Relaxed structures from a DFT study of Mo(cyclo[C(CHCH3)CHCHCHCHCH])(PhEt) adsorbed on Mo(110) precovered with 9.1 O per nm²

They can include metastable forms and reference structures, such as a clean host or a free molecule. Learned potentials proposed many of the starting structures, and made any amorphous part.

A slab (C16H19Mo101O16), relaxed in rev-vdW-DF2 with the first 50 atoms held:
152
Lattice="13.6343 0 0 -4.5448 12.8545 0 0 0 27.5" pbc="T T F"
Mo 0 0 6
Mo 2.727 0 6
Mo 5.454 0 6
Mo 8.181 0 6
Mo 10.907 0 6
Mo -0.909 2.571 6
Mo 1.818 2.571 6
Mo 4.545 2.571 6
Mo 7.272 2.571 6
Mo 9.998 2.571 6
Mo -1.818 5.142 6
Mo 0.909 5.142 6
Mo 3.636 5.142 6
Mo 6.363 5.142 6
Mo 9.089 5.142 6
Mo -2.727 7.713 6
Mo 0 7.713 6
Mo 2.727 7.713 6
Mo 5.454 7.713 6
Mo 8.181 7.713 6
Mo -3.636 10.284 6
Mo -0.909 10.284 6
Mo 1.818 10.284 6
Mo 4.545 10.284 6
Mo 7.272 10.284 6
Mo 0.909 1.286 8.226
Mo 3.636 1.286 8.226
Mo 6.363 1.286 8.226
Mo 9.089 1.286 8.226
Mo 11.816 1.286 8.226
Mo 0 3.856 8.226
Mo 2.727 3.856 8.226
Mo 5.454 3.856 8.226
Mo 8.181 3.856 8.226
Mo 10.907 3.856 8.226
Mo -0.909 6.427 8.226
Mo 1.818 6.427 8.226
Mo 4.545 6.427 8.226
Mo 7.272 6.427 8.226
Mo 9.999 6.427 8.226
Mo -1.818 8.998 8.226
Mo 0.909 8.998 8.226
Mo 3.636 8.998 8.226
Mo 6.363 8.998 8.226
Mo 9.089 8.998 8.226
Mo -2.727 11.569 8.226
Mo 0 11.569 8.226
Mo 2.727 11.569 8.226
Mo 5.454 11.569 8.226
Mo 8.181 11.569 8.226
Mo -1.811 5.147 10.441
Mo 0.911 5.142 10.424
Mo 3.642 5.146 10.445
Mo 6.376 5.116 10.403
Mo 9.1 5.126 10.432
Mo -0.003 7.687 10.428
Mo 5.488 7.691 10.428
Mo -0.9 10.293 10.431
Mo 2.734 0.012 10.456
Mo -0.894 2.566 10.469
Mo 1.824 2.576 10.454
Mo 4.553 2.579 10.456
Mo 7.286 2.557 10.466
Mo 10.015 2.561 10.47
Mo -2.717 7.692 10.455
Mo 2.739 7.693 10.47
Mo 8.204 7.689 10.469
Mo 4.584 10.25 10.471
Mo 7.323 10.244 10.511
Mo -3.592 10.27 10.462
Mo 1.848 10.257 10.47
Mo -4.505 12.822 10.501
Mo 0.929 12.847 10.468
Mo 3.666 12.842 10.469
Mo 6.414 12.823 10.487
Mo 10.863 3.745 12.641
Mo -0.071 3.801 12.628
Mo 5.436 3.763 12.613
Mo 4.629 6.339 12.606
Mo 7.255 6.359 12.558
Mo 1.831 6.49 12.626
Mo -1.663 8.958 12.583
Mo 0.987 9.044 12.641
Mo 0.136 11.602 12.626
Mo 0.98 1.232 12.704
Mo 6.441 1.236 12.725
Mo 9.166 1.202 12.721
Mo 11.89 1.17 12.724
Mo 3.697 1.282 12.686
Mo 8.141 3.813 12.719
Mo 2.657 3.865 12.71
Mo -0.925 6.338 12.686
Mo 10.035 6.272 12.676
Mo 3.853 8.922 12.686
Mo 2.893 11.543 12.714
Mo 5.589 11.484 12.714
Mo 6.537 8.917 12.771
Mo 9.226 8.901 12.765
Mo 8.378 11.439 12.789
Mo -2.516 11.525 12.814
O 3.183 5.557 13.813
O 2.312 8.091 13.819
O 1.4 10.649 13.843
O 13.208 0.244 13.926
O 5.004 0.335 13.887
O 7.744 0.307 13.928
O 10.479 0.269 13.914
O 2.328 0.432 13.91
O 6.722 2.92 13.894
O 9.473 2.89 13.892
O 12.178 2.892 13.859
O 1.232 2.954 13.876
O 4.032 2.957 13.859
O 4.177 10.533 13.901
O 6.892 10.569 13.928
O 8.556 5.597 13.993
H -0.009 5.848 14.415
C -2.077 6.774 14.688
C -2.276 8.231 14.772
C 9.953 8.702 14.83
C -1.208 9.161 14.846
Mo 7.902 7.408 14.902
C 9.706 10.15 14.882
C -1.494 10.587 14.924
H 10.663 6.217 15.025
H -0.207 8.827 15.136
C -2.823 11.046 15.058
C -0.821 6.135 15.21
H 5.029 8.512 15.173
H -0.683 11.248 15.239
H 8.751 10.477 15.299
H 5.092 6.008 15.41
H -3.021 12.039 15.459
H -1.019 5.165 15.685
C 5.873 8.038 15.679
H 9.498 8.105 15.706
H 7.537 4.081 15.798
C 5.896 6.61 15.839
H -0.238 6.786 15.879
H 5.042 3.876 16.013
H 6.699 9.942 16.346
C 6.783 8.858 16.41
C 6.936 5.984 16.564
C 7.039 4.486 16.695
C 5.7 3.772 16.886
H 5.874 2.695 17.014
C 7.806 8.237 17.134
C 7.941 6.815 17.152
H 7.712 4.266 17.539
H 8.559 8.85 17.637
H 8.757 6.352 17.707
H 5.168 4.148 17.773

A slab (C16H19Mo101O16), relaxed in rev-vdW-DF2 with the first 50 atoms held:
152
Lattice="13.6343 0 0 -4.5448 12.8545 0 0 0 27.5" pbc="T T F"
Mo 0 0 6
Mo 2.727 0 6
Mo 5.454 0 6
Mo 8.181 0 6
Mo 10.907 0 6
Mo -0.909 2.571 6
Mo 1.818 2.571 6
Mo 4.545 2.571 6
Mo 7.272 2.571 6
Mo 9.998 2.571 6
Mo -1.818 5.142 6
Mo 0.909 5.142 6
Mo 3.636 5.142 6
Mo 6.363 5.142 6
Mo 9.089 5.142 6
Mo -2.727 7.713 6
Mo 0 7.713 6
Mo 2.727 7.713 6
Mo 5.454 7.713 6
Mo 8.181 7.713 6
Mo -3.636 10.284 6
Mo -0.909 10.284 6
Mo 1.818 10.284 6
Mo 4.545 10.284 6
Mo 7.272 10.284 6
Mo 0.909 1.286 8.226
Mo 3.636 1.286 8.226
Mo 6.363 1.286 8.226
Mo 9.089 1.286 8.226
Mo 11.816 1.286 8.226
Mo 0 3.856 8.226
Mo 2.727 3.856 8.226
Mo 5.454 3.856 8.226
Mo 8.181 3.856 8.226
Mo 10.907 3.856 8.226
Mo -0.909 6.427 8.226
Mo 1.818 6.427 8.226
Mo 4.545 6.427 8.226
Mo 7.272 6.427 8.226
Mo 9.999 6.427 8.226
Mo -1.818 8.998 8.226
Mo 0.909 8.998 8.226
Mo 3.636 8.998 8.226
Mo 6.363 8.998 8.226
Mo 9.089 8.998 8.226
Mo -2.727 11.569 8.226
Mo 0 11.569 8.226
Mo 2.727 11.569 8.226
Mo 5.454 11.569 8.226
Mo 8.181 11.569 8.226
Mo -1.811 5.147 10.441
Mo 0.91 5.142 10.424
Mo 3.642 5.146 10.445
Mo 6.376 5.117 10.403
Mo 9.1 5.126 10.432
Mo -0.004 7.687 10.428
Mo 5.488 7.691 10.428
Mo -0.9 10.293 10.431
Mo 2.734 0.012 10.457
Mo -0.895 2.566 10.469
Mo 1.824 2.576 10.453
Mo 4.553 2.579 10.456
Mo 7.286 2.557 10.466
Mo 10.015 2.561 10.47
Mo -2.717 7.692 10.455
Mo 2.739 7.693 10.47
Mo 8.204 7.689 10.469
Mo 4.584 10.25 10.47
Mo 7.323 10.244 10.51
Mo -3.591 10.27 10.462
Mo 1.848 10.257 10.47
Mo -4.505 12.822 10.501
Mo 0.929 12.847 10.467
Mo 3.666 12.842 10.468
Mo 6.414 12.823 10.487
Mo 10.863 3.746 12.641
Mo -0.072 3.801 12.628
Mo 5.436 3.763 12.613
Mo 4.629 6.34 12.606
Mo 7.254 6.359 12.559
Mo 1.831 6.49 12.626
Mo -1.662 8.958 12.583
Mo 0.987 9.043 12.641
Mo 0.136 11.602 12.626
Mo 0.98 1.233 12.703
Mo 6.441 1.236 12.724
Mo 9.166 1.202 12.721
Mo 11.89 1.171 12.724
Mo 3.696 1.281 12.686
Mo 8.141 3.813 12.719
Mo 2.657 3.864 12.709
Mo -0.925 6.337 12.686
Mo 10.034 6.272 12.676
Mo 3.853 8.922 12.685
Mo 2.893 11.543 12.714
Mo 5.59 11.484 12.714
Mo 6.537 8.917 12.771
Mo 9.226 8.902 12.764
Mo 8.378 11.44 12.788
Mo -2.516 11.524 12.816
O 3.183 5.557 13.813
O 2.312 8.091 13.818
O 1.4 10.649 13.842
O 13.208 0.244 13.925
O 5.003 0.335 13.886
O 7.744 0.307 13.928
O 10.479 0.269 13.913
O 2.327 0.432 13.91
O 6.721 2.919 13.894
O 9.473 2.89 13.892
O 12.178 2.892 13.859
O 1.232 2.954 13.876
O 4.031 2.957 13.858
O 4.177 10.533 13.9
O 6.894 10.57 13.927
O 8.555 5.598 13.994
H -0.008 5.846 14.415
C -2.076 6.774 14.688
C -2.273 8.231 14.771
C 9.957 8.704 14.828
C -1.203 9.16 14.845
Mo 7.905 7.412 14.901
C 9.712 10.153 14.881
C -1.488 10.586 14.924
H 10.663 6.218 15.025
H -0.203 8.825 15.135
C -2.817 11.047 15.06
C -0.821 6.134 15.21
H 5.051 8.563 15.171
H -0.676 11.246 15.24
H 8.757 10.482 15.297
H 5.069 6.057 15.403
H -3.013 12.039 15.462
H -1.019 5.163 15.685
C 5.887 8.071 15.674
H 9.501 8.108 15.705
H 7.488 4.085 15.792
C 5.883 6.643 15.833
H -0.237 6.783 15.879
H 4.984 3.928 15.986
C 6.81 8.873 16.411
H 6.744 9.959 16.353
C 6.912 5.998 16.556
C 6.988 4.498 16.684
C 5.635 3.806 16.863
H 5.788 2.725 16.983
C 7.93 6.809 17.15
C 7.818 8.232 17.138
H 7.649 4.264 17.534
H 8.579 8.829 17.647
H 5.105 4.186 17.749
H 8.737 6.329 17.704

A slab (C16H19Mo101O16), relaxed in rev-vdW-DF2 with the first 50 atoms held:
152
Lattice="13.6343 0 0 -4.5448 12.8545 0 0 0 27.5" pbc="T T F"
Mo 0 0 6
Mo 2.727 0 6
Mo 5.454 0 6
Mo 8.181 0 6
Mo 10.907 0 6
Mo -0.909 2.571 6
Mo 1.818 2.571 6
Mo 4.545 2.571 6
Mo 7.272 2.571 6
Mo 9.998 2.571 6
Mo -1.818 5.142 6
Mo 0.909 5.142 6
Mo 3.636 5.142 6
Mo 6.363 5.142 6
Mo 9.089 5.142 6
Mo -2.727 7.713 6
Mo 0 7.713 6
Mo 2.727 7.713 6
Mo 5.454 7.713 6
Mo 8.181 7.713 6
Mo -3.636 10.284 6
Mo -0.909 10.284 6
Mo 1.818 10.284 6
Mo 4.545 10.284 6
Mo 7.272 10.284 6
Mo 0.909 1.286 8.226
Mo 3.636 1.286 8.226
Mo 6.363 1.286 8.226
Mo 9.089 1.286 8.226
Mo 11.816 1.286 8.226
Mo 0 3.856 8.226
Mo 2.727 3.856 8.226
Mo 5.454 3.856 8.226
Mo 8.181 3.856 8.226
Mo 10.907 3.856 8.226
Mo -0.909 6.427 8.226
Mo 1.818 6.427 8.226
Mo 4.545 6.427 8.226
Mo 7.272 6.427 8.226
Mo 9.999 6.427 8.226
Mo -1.818 8.998 8.226
Mo 0.909 8.998 8.226
Mo 3.636 8.998 8.226
Mo 6.363 8.998 8.226
Mo 9.089 8.998 8.226
Mo -2.727 11.569 8.226
Mo 0 11.569 8.226
Mo 2.727 11.569 8.226
Mo 5.454 11.569 8.226
Mo 8.181 11.569 8.226
Mo 4.552 2.561 10.447
Mo 0.909 5.142 10.412
Mo 6.368 5.118 10.421
Mo -1.817 5.157 10.441
Mo -2.717 7.7 10.448
Mo -0.013 7.699 10.425
Mo 5.491 7.694 10.447
Mo -0.906 10.309 10.442
Mo 2.741 -0.001 10.454
Mo -0.899 2.57 10.46
Mo 1.826 2.565 10.455
Mo 7.295 2.558 10.475
Mo 10.025 2.56 10.481
Mo 3.64 5.136 10.451
Mo 9.091 5.136 10.46
Mo 2.725 7.703 10.454
Mo 8.211 7.694 10.465
Mo 4.583 10.25 10.474
Mo 7.319 10.25 10.505
Mo -3.586 10.266 10.45
Mo 1.849 10.263 10.472
Mo -4.492 12.816 10.465
Mo 0.936 12.846 10.466
Mo 3.676 12.839 10.471
Mo 6.425 12.831 10.479
Mo 0.997 1.264 12.643
Mo 10.889 3.741 12.648
Mo -0.066 3.819 12.62
Mo 4.563 6.368 12.6
Mo 1.809 6.499 12.613
Mo -1.677 8.977 12.568
Mo 0.96 9.053 12.646
Mo 0.133 11.616 12.622
Mo 11.97 1.134 12.715
Mo 6.47 1.232 12.727
Mo 9.199 1.172 12.728
Mo 3.732 1.306 12.679
Mo 5.465 3.746 12.653
Mo 8.207 3.759 12.708
Mo 2.685 3.883 12.704
Mo -0.927 6.338 12.669
Mo 7.238 6.34 12.654
Mo 9.998 6.298 12.704
Mo 3.813 8.914 12.692
Mo 9.203 8.884 12.749
Mo 8.372 11.433 12.697
Mo 2.907 11.536 12.723
Mo 5.6 11.478 12.71
Mo 6.537 8.893 12.79
Mo -2.607 11.572 12.891
O 12.218 2.828 13.839
O 1.237 2.943 13.835
O 5.811 5.403 13.802
O 3.091 5.567 13.827
O 2.277 8.106 13.829
O 1.414 10.665 13.837
O 7.785 0.301 13.936
O 10.567 0.252 13.901
O 5.024 0.351 13.883
O 2.295 0.499 13.9
O 6.79 2.877 13.902
O 9.531 2.852 13.893
O 4.026 2.952 13.884
O 4.204 10.526 13.911
O 6.961 10.586 13.893
O 8.594 5.621 14.065
H 0.004 5.816 14.379
C -2 6.853 14.689
C -2.158 8.316 14.743
C 10.071 8.813 14.765
C -1.077 9.23 14.808
C 9.855 10.281 14.839
Mo 8.078 7.511 14.931
C -1.345 10.658 14.919
H 10.727 6.33 15.044
H -0.077 8.885 15.092
C -2.663 11.128 15.116
C -0.757 6.188 15.195
H 8.896 10.618 15.237
H -0.521 11.304 15.233
H 5.351 8.957 15.315
H 5.113 6.476 15.579
H -2.83 12.102 15.572
H -0.973 5.25 15.724
H 9.648 8.264 15.696
H 7.368 4.26 15.847
H -0.113 6.841 15.803
C 6.151 8.376 15.782
H 4.866 4.338 15.981
C 5.987 6.972 15.995
H 7.247 10.15 16.427
C 7.196 9.063 16.472
C 6.975 6.202 16.634
C 6.89 4.701 16.739
C 5.475 4.14 16.873
H 5.521 3.048 16.984
C 8.11 6.89 17.186
C 8.136 8.31 17.195
H 7.507 4.387 17.597
H 8.884 6.324 17.705
H 8.965 8.823 17.691
H 4.959 4.558 17.752
